Relaxed structures from a DFT study of one K atom on free-standing monolayer h-BN with a 21.8° tilt boundary of pentagons and heptagons, with N-N bonds

They can include metastable forms and reference structures, such as a clean host or a free molecule. Learned potentials proposed many of the starting structures, and made any amorphous part.

A slab (B48KN48, net moment 1 μB), relaxed in r2SCAN+rVV10:
97
Lattice="13.253 0 0 0 19.338 0 0 0 14" pbc="T T F"
K 12.198 0.008 4.517
N 2.94 0 7.374
N 9.564 0 7.357
N 5.175 0.714 7.549
N 11.805 0.718 7.49
B 3.803 1.107 7.502
B 10.424 1.109 7.482
B 3.803 18.231 7.499
B 10.424 18.229 7.479
N 5.175 18.624 7.547
N 11.805 18.62 7.489
B 1.547 0 7.627
B 8.168 0 7.629
N 3.31 2.395 7.734
N 9.937 2.392 7.739
N 3.31 16.942 7.728
N 9.937 16.946 7.733
N 0.975 1.361 7.786
N 7.602 1.36 7.79
B 6.192 1.682 7.781
B 12.822 1.687 7.772
B 6.192 17.656 7.777
B 12.822 17.651 7.768
N 0.975 17.977 7.783
N 7.602 17.978 7.787
B 1.887 2.523 7.882
B 8.51 2.519 7.888
B 1.887 16.815 7.876
B 8.51 16.818 7.882
N 5.698 3.057 7.98
N 12.325 3.055 7.982
B 4.286 3.405 8.011
B 10.912 3.402 8.016
B 4.286 15.933 8.005
B 10.912 15.935 8.009
N 5.698 16.28 7.974
N 12.325 16.283 7.976
N 1.415 3.854 8.17
N 8.042 3.852 8.175
B 0.004 4.131 8.229
B 6.629 4.13 8.229
B 0.004 15.207 8.222
B 6.629 15.207 8.222
N 1.415 15.483 8.163
N 8.042 15.485 8.168
N 3.805 4.719 8.337
N 10.432 4.716 8.343
N 3.805 14.618 8.33
N 10.432 14.622 8.336
B 2.369 4.922 8.408
B 8.995 4.919 8.413
B 2.369 14.416 8.4
B 8.995 14.418 8.405
N 6.161 5.471 8.521
N 12.788 5.47 8.522
N 6.161 13.867 8.514
N 12.788 13.868 8.515
B 4.756 5.783 8.581
B 11.383 5.781 8.584
B 4.756 13.555 8.574
B 11.383 13.557 8.577
N 1.89 6.228 8.761
N 8.517 6.227 8.763
B 0.469 6.526 8.806
B 7.095 6.526 8.807
B 0.469 12.812 8.8
B 7.095 12.812 8.8
N 1.89 13.109 8.754
N 8.517 13.111 8.757
N 4.292 7.12 8.881
N 10.919 7.119 8.882
N 4.292 12.217 8.876
N 10.919 12.219 8.877
B 2.864 7.252 9.046
B 9.491 7.251 9.047
B 2.864 12.086 9.041
B 9.491 12.087 9.042
N 6.612 7.878 9.1
N 13.238 7.878 9.099
B 5.202 8.263 9.065
B 11.828 8.263 9.064
B 5.202 11.075 9.062
B 11.828 11.076 9.061
N 6.612 11.461 9.096
N 13.238 11.461 9.096
N 4.653 9.669 9.197
N 11.279 9.669 9.196
B 0.981 8.84 9.421
B 7.608 8.84 9.42
B 3.212 9.669 9.425
B 9.838 9.669 9.423
B 0.981 10.499 9.419
B 7.608 10.499 9.418
N 2.38 8.494 9.483
N 9.007 8.494 9.482
N 2.38 10.845 9.48
N 9.007 10.845 9.479

A slab (B48KN48, net moment 1 μB), relaxed in r2SCAN+rVV10:
97
Lattice="13.253 0 0 0 19.338 0 0 0 14" pbc="T T F"
N 2.935 0.005 5.332
N 9.565 0.005 5.349
B 3.799 18.234 5.449
N 5.171 0.717 5.518
B 3.798 1.11 5.477
B 10.422 1.112 5.494
B 10.422 18.232 5.466
N 5.171 18.626 5.5
B 1.543 0.002 5.594
B 8.164 0.002 5.598
N 11.796 0.716 5.578
N 11.796 18.626 5.561
N 3.307 2.397 5.721
N 9.933 2.399 5.723
N 3.307 16.942 5.665
N 9.933 16.939 5.665
B 12.821 17.649 5.742
B 6.188 17.655 5.72
N 0.974 17.976 5.737
N 7.599 17.976 5.729
N 0.974 1.363 5.767
N 7.599 1.363 5.759
B 6.188 1.685 5.756
B 12.821 1.69 5.779
B 1.884 16.813 5.819
B 8.505 16.814 5.815
B 1.884 2.525 5.873
B 8.505 2.524 5.868
B 4.283 15.931 5.939
B 10.909 15.927 5.937
N 5.695 16.277 5.906
N 12.322 16.274 5.91
N 5.695 3.058 5.966
N 12.322 3.061 5.972
B 4.283 3.405 6.005
B 10.909 3.409 6.005
B 6.626 15.202 6.15
N 1.413 15.479 6.098
N 8.038 15.478 6.088
N 1.413 3.855 6.168
N 8.038 3.856 6.157
B 0.002 4.135 6.225
B 6.626 4.132 6.218
B 0.002 15.199 6.156
N 3.802 4.718 6.337
N 10.428 4.72 6.332
B 2.367 14.412 6.337
B 8.991 14.412 6.329
N 3.802 14.615 6.261
N 10.428 14.612 6.256
B 2.367 4.921 6.41
B 8.991 4.922 6.403
N 6.158 13.862 6.443
N 12.785 13.861 6.447
N 6.158 5.472 6.513
N 12.785 5.473 6.518
B 4.753 13.552 6.509
B 11.379 13.55 6.509
B 4.753 5.783 6.577
B 11.38 5.784 6.578
B 0.466 12.809 6.743
B 7.092 12.809 6.737
N 1.887 13.107 6.694
N 8.513 13.106 6.687
N 1.887 6.228 6.763
N 8.513 6.229 6.756
B 0.466 6.527 6.805
B 7.092 6.527 6.798
N 4.289 12.216 6.82
N 10.915 12.216 6.82
N 4.289 7.121 6.873
N 10.915 7.122 6.874
B 2.862 7.253 7.042
B 9.487 7.253 7.039
B 5.199 8.265 7.048
B 5.199 11.076 7.017
B 11.825 11.076 7.021
N 6.608 11.461 7.046
B 2.862 12.087 6.989
B 9.487 12.087 6.986
N 6.608 7.88 7.086
N 13.235 7.88 7.092
B 11.826 8.265 7.052
N 13.235 11.461 7.052
N 4.649 9.672 7.168
N 11.276 9.672 7.171
B 0.979 8.844 7.408
B 7.604 8.844 7.402
B 3.209 9.674 7.399
B 9.835 9.674 7.398
B 0.979 10.503 7.387
B 7.604 10.503 7.382
N 2.377 10.85 7.442
N 9.003 10.85 7.439
N 2.377 8.498 7.472
N 9.003 8.498 7.469
K 11.545 19.307 8.668

A slab (B48KN48, net moment 1 μB), relaxed in r2SCAN+rVV10:
97
Lattice="13.253 0 0 0 19.338 0 0 0 14" pbc="T T F"
K 13.132 0.028 4.638
N 11.791 18.26 6.542
N 11.792 1.092 6.567
N 9.58 0.005 6.915
B 10.434 18.175 6.931
B 10.435 1.171 6.955
N 2.909 0.003 7.157
B 1.485 0.002 7.313
B 3.778 1.108 7.314
B 12.753 1.812 7.288
B 12.752 17.53 7.253
B 3.778 18.233 7.291
B 8.213 0.002 7.359
N 5.153 0.715 7.37
N 0.92 1.389 7.403
N 0.919 17.952 7.377
N 5.153 18.626 7.355
N 3.284 2.397 7.544
N 9.919 2.376 7.54
N 3.284 16.94 7.498
N 9.918 16.961 7.496
N 7.604 1.345 7.601
B 6.189 1.665 7.621
B 1.849 2.528 7.647
B 1.848 16.809 7.604
B 6.189 17.672 7.593
N 7.604 17.993 7.578
B 8.507 16.837 7.712
B 8.508 2.499 7.753
N 12.3 3.103 7.825
B 4.267 15.943 7.817
B 10.879 15.941 7.827
N 12.299 16.231 7.773
N 5.683 16.296 7.805
N 5.683 3.039 7.852
B 4.268 3.392 7.869
B 10.88 3.393 7.88
N 1.392 15.478 7.948
N 1.393 3.855 8.004
N 8.027 3.822 8.11
B 6.615 4.105 8.141
B 13.233 4.141 8.122
B 6.615 15.228 8.089
B 13.233 15.192 8.066
N 8.026 15.511 8.057
N 3.786 4.705 8.21
B 2.348 14.422 8.224
N 3.786 14.627 8.152
N 10.404 14.64 8.233
N 10.404 4.693 8.291
B 2.349 4.911 8.281
B 8.971 14.44 8.306
B 8.971 4.893 8.363
N 6.143 5.449 8.432
B 4.738 13.567 8.418
N 6.143 13.883 8.378
N 12.766 13.866 8.41
N 12.766 5.467 8.467
B 4.738 5.767 8.471
B 11.357 5.76 8.535
B 11.356 13.573 8.481
N 1.871 13.117 8.605
N 1.871 6.216 8.661
N 8.493 6.207 8.706
B 0.449 6.521 8.729
B 7.073 6.508 8.723
N 4.273 12.225 8.716
B 0.449 12.814 8.678
B 7.073 12.827 8.675
N 8.492 13.127 8.652
N 4.273 7.11 8.758
N 10.895 7.106 8.822
N 10.895 12.23 8.779
B 2.846 7.244 8.929
B 5.181 8.257 8.934
B 5.181 11.081 8.91
B 2.846 12.093 8.885
B 9.465 12.099 8.929
B 9.465 7.239 8.971
N 6.589 7.869 8.983
N 13.217 7.876 9.011
B 11.804 8.256 8.981
N 4.635 9.67 9.047
B 11.804 11.082 8.956
N 6.588 11.469 8.951
N 13.217 11.463 8.977
N 11.256 9.67 9.09
N 2.364 8.495 9.349
B 0.965 8.842 9.303
B 7.582 8.841 9.287
B 3.195 9.671 9.275
B 9.812 9.671 9.3
B 0.965 10.501 9.285
B 7.581 10.502 9.27
N 2.364 10.849 9.323
N 8.979 10.847 9.338
N 8.979 8.496 9.362
